Relaxed structures from a DFT study of SiH3(NEt2) adsorbed on bare Cu(111)

They can include metastable forms and reference structures, such as a clean host or a free molecule. Learned potentials proposed many of the starting structures, and made any amorphous part.

A slab (C4Cu64H13NSi), relaxed in r2SCAN+rVV10 with the first 32 atoms held:
83
Lattice="10.07 0 0 -5.035 8.7209 0 0 0 27" pbc="T T F"
Cu 0 1.454 5
Cu 2.518 1.454 5
Cu 5.035 1.454 5
Cu 7.553 1.454 5
Cu -1.259 3.634 5
Cu 1.259 3.634 5
Cu 3.776 3.634 5
Cu 6.294 3.634 5
Cu -2.518 5.814 5
Cu 0 5.814 5
Cu 2.518 5.814 5
Cu 5.035 5.814 5
Cu -3.776 7.994 5
Cu -1.259 7.994 5
Cu 1.259 7.994 5
Cu 3.776 7.994 5
Cu 1.259 0.727 7.056
Cu 3.776 0.727 7.056
Cu 6.294 0.727 7.056
Cu 8.811 0.727 7.056
Cu 0 2.907 7.056
Cu 2.518 2.907 7.056
Cu 5.035 2.907 7.056
Cu 7.553 2.907 7.056
Cu -1.259 5.087 7.056
Cu 1.259 5.087 7.056
Cu 3.776 5.087 7.056
Cu 6.294 5.087 7.056
Cu -2.518 7.267 7.056
Cu 0 7.267 7.056
Cu 2.518 7.267 7.056
Cu 5.035 7.267 7.056
Cu 2.493 0.012 9.105
Cu 4.989 0.019 9.1
Cu 7.518 0.021 9.08
Cu 10.037 0.018 9.083
Cu 1.217 2.201 9.084
Cu 3.742 2.195 9.101
Cu 6.261 2.2 9.089
Cu 8.775 2.199 9.08
Cu -0.04 4.403 9.122
Cu 2.483 4.38 9.091
Cu 5.006 4.383 9.101
Cu 7.513 4.391 9.099
Cu 1.202 6.553 9.121
Cu 3.739 6.566 9.084
Cu 6.27 6.555 9.107
Cu -1.288 6.559 9.169
Cu -0.052 1.476 11.119
Cu 2.454 1.513 11.112
Cu 4.993 1.503 11.119
Cu 7.507 1.479 11.12
Cu -1.311 3.618 11.086
Cu 1.226 3.646 11.11
Cu 6.231 3.647 11.12
Cu 3.73 3.662 11.132
Cu 2.494 5.837 11.108
Cu 4.951 5.84 11.117
Cu -3.854 8.039 11.123
Cu 1.245 8.043 11.085
Cu 3.73 8.025 11.121
Cu -2.614 5.82 11.182
Cu -1.313 8.079 11.184
Cu 0.007 5.806 11.279
H -2.648 5.458 12.76
H -1.054 8.302 12.775
Si -1.744 6.822 13.087
H 1.39 3.751 13.442
N -0.226 5.962 13.484
H 0.962 7.682 13.475
H -1.134 4.085 13.598
H 1.798 6.231 13.972
C 0.856 6.778 14.085
C -0.424 4.67 14.193
H -2.525 7.235 14.288
C 0.843 3.863 14.388
H 0.584 2.862 14.735
H 1.524 4.311 15.115
H -0.903 4.849 15.165
C 0.627 7.171 15.536
H -0.303 7.733 15.651
H 1.447 7.807 15.872
H 0.585 6.304 16.197

A slab (C4Cu64H13NSi), relaxed in r2SCAN+rVV10 with the first 32 atoms held:
83
Lattice="10.07 0 0 -5.035 8.7209 0 0 0 27" pbc="T T F"
Cu 0 1.454 5
Cu 2.518 1.454 5
Cu 5.035 1.454 5
Cu 7.553 1.454 5
Cu -1.259 3.634 5
Cu 1.259 3.634 5
Cu 3.776 3.634 5
Cu 6.294 3.634 5
Cu -2.518 5.814 5
Cu 0 5.814 5
Cu 2.518 5.814 5
Cu 5.035 5.814 5
Cu -3.776 7.994 5
Cu -1.259 7.994 5
Cu 1.259 7.994 5
Cu 3.776 7.994 5
Cu 1.259 0.727 7.056
Cu 3.776 0.727 7.056
Cu 6.294 0.727 7.056
Cu 8.811 0.727 7.056
Cu 0 2.907 7.056
Cu 2.518 2.907 7.056
Cu 5.035 2.907 7.056
Cu 7.553 2.907 7.056
Cu -1.259 5.087 7.056
Cu 1.259 5.087 7.056
Cu 3.776 5.087 7.056
Cu 6.294 5.087 7.056
Cu -2.518 7.267 7.056
Cu 0 7.267 7.056
Cu 2.518 7.267 7.056
Cu 5.035 7.267 7.056
Cu 2.481 0.016 9.079
Cu 4.996 0.019 9.082
Cu 7.514 0.015 9.086
Cu 10.036 0.022 9.085
Cu 1.225 2.2 9.092
Cu 3.738 2.211 9.102
Cu 6.254 2.197 9.086
Cu 8.776 2.2 9.095
Cu -0.032 4.383 9.089
Cu 2.488 4.386 9.128
Cu 4.989 4.394 9.139
Cu 7.518 4.383 9.085
Cu 3.748 6.547 9.145
Cu -1.299 6.564 9.079
Cu 1.234 6.556 9.1
Cu 6.237 6.552 9.12
Cu -0.052 1.488 11.131
Cu 2.448 1.454 11.11
Cu 4.992 1.465 11.117
Cu 7.507 1.484 11.13
Cu 1.174 3.646 11.122
Cu 6.287 3.637 11.089
Cu -1.304 3.657 11.126
Cu -2.549 5.842 11.107
Cu -0.084 5.842 11.106
Cu -3.821 8.043 11.104
Cu -1.312 8.024 11.114
Cu 1.2 8.043 11.115
Cu 3.728 8.072 11.09
Cu 3.716 3.618 11.181
Cu 2.419 5.864 11.187
Cu 5.042 5.868 11.282
H 3.984 3.405 12.773
H 2.364 6.193 12.781
Si 3.287 4.864 13.105
H -2.554 6.024 13.438
N 4.793 5.737 13.498
H 3.902 7.628 13.495
H 5.961 4.01 13.589
H 5.581 7.623 13.978
C 4.637 7.083 14.099
C 5.815 4.913 14.193
H 2.526 4.4 14.3
C -2.92 5.603 14.385
H -2.182 4.875 14.724
H -2.962 6.411 15.117
H 5.427 4.58 15.165
C 4.196 7.08 15.554
H 3.245 6.557 15.678
H 4.06 8.109 15.894
H 4.932 6.609 16.207

A slab (C4Cu64H13NSi), relaxed in r2SCAN+rVV10 with the first 32 atoms held:
83
Lattice="10.07 0 0 -5.035 8.7209 0 0 0 27" pbc="T T F"
Cu 0 1.454 5
Cu 2.518 1.454 5
Cu 5.035 1.454 5
Cu 7.553 1.454 5
Cu -1.259 3.634 5
Cu 1.259 3.634 5
Cu 3.776 3.634 5
Cu 6.294 3.634 5
Cu -2.518 5.814 5
Cu 0 5.814 5
Cu 2.518 5.814 5
Cu 5.035 5.814 5
Cu -3.776 7.994 5
Cu -1.259 7.994 5
Cu 1.259 7.994 5
Cu 3.776 7.994 5
Cu 1.259 0.727 7.056
Cu 3.776 0.727 7.056
Cu 6.294 0.727 7.056
Cu 8.811 0.727 7.056
Cu 0 2.907 7.056
Cu 2.518 2.907 7.056
Cu 5.035 2.907 7.056
Cu 7.553 2.907 7.056
Cu -1.259 5.087 7.056
Cu 1.259 5.087 7.056
Cu 3.776 5.087 7.056
Cu 6.294 5.087 7.056
Cu -2.518 7.267 7.056
Cu 0 7.267 7.056
Cu 2.518 7.267 7.056
Cu 5.035 7.267 7.056
Cu 2.493 0.014 9.108
Cu 4.988 0.02 9.101
Cu 7.518 0.021 9.08
Cu 10.038 0.019 9.083
Cu 1.218 2.2 9.085
Cu 3.742 2.196 9.103
Cu 6.261 2.2 9.089
Cu 8.775 2.199 9.081
Cu -0.04 4.401 9.119
Cu 2.484 4.38 9.09
Cu 5.005 4.383 9.103
Cu 7.512 4.391 9.099
Cu 1.204 6.555 9.118
Cu 3.739 6.566 9.085
Cu 6.269 6.555 9.108
Cu -1.291 6.56 9.164
Cu -0.049 1.476 11.12
Cu 2.453 1.514 11.119
Cu 4.991 1.503 11.12
Cu 7.507 1.479 11.119
Cu -1.31 3.618 11.085
Cu 1.228 3.648 11.109
Cu 6.229 3.647 11.121
Cu 3.726 3.663 11.138
Cu 2.491 5.835 11.111
Cu 4.95 5.84 11.119
Cu -3.853 8.038 11.124
Cu 1.246 8.045 11.085
Cu 3.731 8.025 11.12
Cu -2.614 5.819 11.182
Cu -1.312 8.076 11.187
Cu 0.001 5.817 11.253
H -2.64 5.444 12.756
H -1.028 8.278 12.779
Si -1.743 6.814 13.096
H -0.76 3.911 13.32
N -0.248 5.941 13.506
H 0.992 7.62 13.463
H 1.8 6.121 13.878
C -0.383 4.588 14.1
C 0.89 6.706 14.061
H 0.628 4.236 14.333
H -2.558 7.263 14.259
H -2.333 4.711 15.039
C -1.301 4.472 15.309
C 0.791 7.085 15.531
H -1.289 3.442 15.671
H -0.144 7.608 15.744
H 1.617 7.752 15.784
H -1.007 5.127 16.128
H 0.857 6.214 16.183

A slab (C4Cu64H13NSi), relaxed in r2SCAN+rVV10 with the first 32 atoms held:
83
Lattice="10.07 0 0 -5.035 8.7209 0 0 0 27" pbc="T T F"
Cu 0 1.454 5
Cu 2.518 1.454 5
Cu 5.035 1.454 5
Cu 7.553 1.454 5
Cu -1.259 3.634 5
Cu 1.259 3.634 5
Cu 3.776 3.634 5
Cu 6.294 3.634 5
Cu -2.518 5.814 5
Cu 0 5.814 5
Cu 2.518 5.814 5
Cu 5.035 5.814 5
Cu -3.776 7.994 5
Cu -1.259 7.994 5
Cu 1.259 7.994 5
Cu 3.776 7.994 5
Cu 1.259 0.727 7.056
Cu 3.776 0.727 7.056
Cu 6.294 0.727 7.056
Cu 8.811 0.727 7.056
Cu 0 2.907 7.056
Cu 2.518 2.907 7.056
Cu 5.035 2.907 7.056
Cu 7.553 2.907 7.056
Cu -1.259 5.087 7.056
Cu 1.259 5.087 7.056
Cu 3.776 5.087 7.056
Cu 6.294 5.087 7.056
Cu -2.518 7.267 7.056
Cu 0 7.267 7.056
Cu 2.518 7.267 7.056
Cu 5.035 7.267 7.056
Cu 2.479 0.044 9.119
Cu 4.998 0.019 9.085
Cu 7.517 0.021 9.095
Cu 10.034 0.019 9.085
Cu 1.239 2.202 9.144
Cu 3.724 2.203 9.139
Cu 6.259 2.206 9.086
Cu 8.779 2.207 9.086
Cu -0.026 4.375 9.1
Cu 2.48 4.373 9.128
Cu 4.989 4.378 9.102
Cu 7.516 4.385 9.083
Cu -1.299 6.564 9.079
Cu 1.223 6.557 9.089
Cu 3.742 6.56 9.092
Cu 6.261 6.564 9.079
Cu -0.093 1.457 11.089
Cu 5.028 1.458 11.089
Cu 7.503 1.478 11.129
Cu -1.331 3.661 11.115
Cu 6.261 3.666 11.117
Cu -2.57 5.846 11.114
Cu -0.067 5.874 11.105
Cu 2.465 5.881 11.122
Cu 4.999 5.873 11.11
Cu -3.841 8.008 11.104
Cu -1.3 8.008 11.108
Cu 1.215 8.022 11.126
Cu 3.72 8.022 11.131
Cu 1.165 3.695 11.185
Cu 3.759 3.694 11.181
Cu 2.473 1.421 11.28
H 0.849 3.581 12.778
H 4.079 3.569 12.773
Si 2.464 3.446 13.102
H -1.474 7.92 13.448
H 0.374 1.525 13.477
N 2.456 1.704 13.495
H 4.535 1.553 13.595
H 1.217 0.081 13.979
C 1.209 1.169 14.091
C 3.677 1.231 14.196
H 2.485 4.338 14.295
C -1.292 8.45 14.393
H -0.293 8.174 14.734
H -2.014 8.087 15.125
H 3.768 1.735 15.168
C 0.976 1.566 15.54
H 0.944 2.652 15.652
H 0.018 1.165 15.877
H 1.75 1.177 16.204

A slab (C4Cu64H13NSi), relaxed in rev-vdW-DF2 with the first 32 atoms held:
83
Lattice="10.204 0 0 -5.102 8.8369 0 0 0 27.3591" pbc="T T F"
Cu 0 1.473 5.066
Cu 2.551 1.473 5.066
Cu 5.102 1.473 5.066
Cu 7.653 1.473 5.066
Cu -1.276 3.682 5.066
Cu 1.276 3.682 5.066
Cu 3.826 3.682 5.066
Cu 6.378 3.682 5.066
Cu -2.551 5.891 5.066
Cu 0 5.891 5.066
Cu 2.551 5.891 5.066
Cu 5.102 5.891 5.066
Cu -3.826 8.1 5.066
Cu -1.276 8.1 5.066
Cu 1.276 8.1 5.066
Cu 3.826 8.1 5.066
Cu 1.276 0.737 7.15
Cu 3.826 0.737 7.15
Cu 6.378 0.737 7.15
Cu 8.928 0.737 7.15
Cu 0 2.946 7.15
Cu 2.551 2.946 7.15
Cu 5.102 2.946 7.15
Cu 7.653 2.946 7.15
Cu -1.276 5.155 7.15
Cu 1.276 5.155 7.15
Cu 3.826 5.155 7.15
Cu 6.378 5.155 7.15
Cu -2.551 7.364 7.15
Cu 0 7.364 7.15
Cu 2.552 7.364 7.15
Cu 5.102 7.364 7.15
Cu 2.528 0.011 9.224
Cu 5.056 0.018 9.218
Cu 7.621 0.021 9.197
Cu 10.172 0.018 9.2
Cu 1.235 2.229 9.201
Cu 3.794 2.224 9.219
Cu 6.346 2.228 9.207
Cu 8.893 2.227 9.197
Cu 2.519 4.437 9.209
Cu 5.074 4.44 9.219
Cu -0.039 4.461 9.24
Cu 7.615 4.45 9.218
Cu 1.22 6.638 9.24
Cu 6.356 6.641 9.227
Cu 3.791 6.653 9.201
Cu -1.303 6.645 9.288
Cu -1.324 3.665 11.23
Cu 1.265 8.148 11.226
Cu -0.049 1.495 11.268
Cu 2.49 1.531 11.26
Cu 5.062 1.52 11.265
Cu 7.609 1.497 11.269
Cu 1.245 3.693 11.254
Cu 3.783 3.709 11.28
Cu 6.318 3.694 11.266
Cu -2.642 5.899 11.323
Cu 2.53 5.913 11.255
Cu 5.021 5.916 11.265
Cu -3.905 8.146 11.268
Cu 3.782 8.13 11.271
Cu -1.329 8.18 11.323
Cu 0.013 5.879 11.432
H -2.666 5.56 12.931
H -1.086 8.39 12.942
Si -1.775 6.92 13.269
H 1.351 3.813 13.648
H 0.94 7.79 13.647
N -0.251 6.061 13.683
H -1.171 4.182 13.805
H 1.78 6.341 14.182
C 0.829 6.891 14.278
C -0.453 4.771 14.4
H -2.578 7.348 14.462
C 0.814 3.955 14.604
H 0.546 2.958 14.983
H 1.51 4.416 15.319
H -0.935 4.958 15.38
C 0.592 7.315 15.725
H -0.34 7.89 15.828
H 1.422 7.956 16.057
H 0.54 6.455 16.409

A slab (C4Cu64H13NSi), relaxed in vdW-DF2 with the first 32 atoms held:
83
Lattice="10.6168 0 0 -5.3084 9.1944 0 0 0 28.4661" pbc="T T F"
Cu 0 1.533 5.271
Cu 2.655 1.533 5.271
Cu 5.308 1.533 5.271
Cu 7.963 1.533 5.271
Cu -1.327 3.831 5.271
Cu 1.327 3.831 5.271
Cu 3.981 3.831 5.271
Cu 6.636 3.831 5.271
Cu -2.655 6.13 5.271
Cu 0 6.13 5.271
Cu 2.655 6.13 5.271
Cu 5.308 6.13 5.271
Cu -3.981 8.428 5.271
Cu -1.327 8.428 5.271
Cu 1.327 8.428 5.271
Cu 3.981 8.428 5.271
Cu 1.327 0.766 7.439
Cu 3.981 0.766 7.439
Cu 6.636 0.766 7.439
Cu 9.289 0.766 7.439
Cu 0 3.065 7.439
Cu 2.655 3.065 7.439
Cu 5.308 3.065 7.439
Cu 7.963 3.065 7.439
Cu -1.327 5.363 7.439
Cu 1.327 5.363 7.439
Cu 3.981 5.363 7.439
Cu 6.636 5.363 7.439
Cu -2.655 7.662 7.439
Cu 0 7.662 7.439
Cu 2.655 7.662 7.439
Cu 5.308 7.662 7.439
Cu 2.631 0.013 9.587
Cu 5.284 0.015 9.586
Cu 7.942 0.015 9.585
Cu 10.593 0.014 9.584
Cu 1.303 2.311 9.584
Cu 3.958 2.313 9.587
Cu 6.613 2.313 9.588
Cu 9.266 2.312 9.587
Cu -0.025 4.614 9.591
Cu 2.632 4.61 9.585
Cu 5.286 4.612 9.588
Cu 7.938 4.61 9.587
Cu -1.349 6.909 9.597
Cu 1.3 6.907 9.592
Cu 3.96 6.911 9.584
Cu 6.612 6.909 9.587
Cu -0.025 1.544 11.741
Cu 2.63 1.548 11.738
Cu 5.285 1.55 11.742
Cu 7.94 1.546 11.747
Cu -1.356 3.841 11.738
Cu 1.305 3.842 11.728
Cu 3.96 3.845 11.742
Cu 6.61 3.844 11.747
Cu -2.684 6.14 11.739
Cu 2.639 6.144 11.728
Cu 5.284 6.144 11.746
Cu -4.008 8.443 11.737
Cu -1.351 8.448 11.74
Cu 1.308 8.448 11.725
Cu 3.96 8.443 11.742
Cu -0.024 6.139 11.764
H 1.136 3.924 14.307
H -1.277 8.415 14.57
H 2.176 6.557 14.719
H 1.231 8.028 14.678
H -2.45 6.303 14.925
N 0.15 6.342 15.287
C 1.415 7.124 15.268
C 1.283 4.065 15.382
Si -1.372 7.197 15.41
H 2.298 4.437 15.539
H -0.766 4.545 15.839
H 1.207 3.089 15.867
C 0.217 5.013 15.956
H 2.881 8.119 16.522
C 1.973 7.524 16.65
H -1.731 7.617 16.797
H 0.384 5.122 17.039
H 1.25 8.122 17.212
H 2.231 6.65 17.251
